Relaxed structures: In0.4375Ga0.5625Sb/AlAs0.25Sb0.75 on In0.25Al0.75Sb(001)

Each layer is strained to the substrate's lattice, and an alloy is one quasirandom cell.

A superlattice of the two layers (Al24As6Ga14In10Sb42), relaxed in r2SCAN:
96
Lattice="8.8459 0 0 0 8.8459 0 0 0 36.4404" pbc="T T T"
In 0.012 4.355 0.734
In 8.828 0.061 0.796
Ga 4.409 4.443 0.792
Ga 4.441 8.826 0.886
Sb 6.546 4.414 2.37
Sb 2.296 4.487 2.359
Sb 2.278 8.77 2.406
Sb 6.566 0.011 2.471
Ga 6.573 2.245 3.942
Ga 2.236 6.609 3.931
Ga 6.612 6.603 3.914
In 2.252 2.224 4.003
Sb 8.841 6.548 5.39
Sb 8.721 2.306 5.496
Sb 4.431 6.624 5.469
Sb 4.532 2.213 5.62
Ga 4.453 4.462 7.039
Ga 8.801 4.462 7.039
Ga 4.465 8.799 7.035
In 8.806 8.815 7.053
Sb 2.218 4.428 8.481
Sb 2.323 0.001 8.572
Sb 6.611 4.524 8.595
Sb 6.523 8.743 8.686
In 2.287 2.244 10.243
In 6.575 2.236 10.241
In 2.269 6.607 10.241
Ga 6.564 6.607 10.232
Sb 8.733 6.625 11.717
Sb 0.004 2.219 11.846
Sb 4.529 6.604 11.935
Sb 4.437 2.236 12.058
Ga 4.48 4.461 13.535
In 8.79 4.47 13.489
Ga 4.466 8.806 13.472
In 8.806 8.798 13.461
Sb 2.295 4.547 15.016
Sb 2.305 8.723 14.992
Sb 6.543 8.838 15.127
Sb 6.552 4.43 15.204
In 2.242 2.208 16.544
Ga 2.263 6.641 16.621
Ga 6.592 2.177 16.663
Ga 6.59 6.67 16.683
Sb 0.03 6.667 18.097
Sb 4.465 2.186 18.245
Sb 8.792 2.183 18.159
Sb 4.397 6.66 18.228
Al 8.842 4.443 19.588
Al 4.426 4.415 19.694
Al 0.1 8.831 19.692
Al 4.313 0.011 19.786
As 2.171 0.017 21.149
Sb 2.173 4.414 21.14
Sb 6.664 8.841 21.145
Sb 6.672 4.425 21.155
Al 2.189 6.743 22.533
Al 2.1 2.114 22.582
Al 6.649 6.642 22.643
Al 6.759 2.2 22.657
As 0.022 2.19 24.034
Sb 4.413 2.195 24.004
Sb 0.025 6.649 24.112
Sb 4.394 6.652 24.083
Al 0.004 0.136 25.489
Al 0.02 4.281 25.466
Al 4.408 4.385 25.54
Al 4.422 0.039 25.568
Sb 2.192 0.062 27.034
Sb 6.657 0.059 27.034
Sb 2.193 4.359 27.029
Sb 6.656 4.365 27.029
Al 2.191 6.632 28.435
Al 6.658 6.647 28.465
Al 2.208 2.212 28.626
Al 6.641 2.196 28.645
As 0.023 2.196 29.948
As 4.403 2.195 29.918
Sb 4.406 6.648 29.941
Sb 0.02 6.646 29.974
Al 0.016 4.298 31.318
Al 4.412 4.282 31.293
Al 0.104 0.123 31.38
Al 4.317 0.141 31.362
As 2.217 0.078 32.779
Sb 6.626 0.072 32.768
Sb 6.627 4.349 32.794
Sb 2.225 4.377 32.82
Al 2.247 6.77 34.121
Al 6.602 6.647 34.172
Al 2.145 2.107 34.29
Al 6.72 2.193 34.384
As 0.031 2.18 35.64
Sb 0.008 6.661 35.564
Sb 4.422 6.672 35.73
Sb 4.409 2.177 35.811
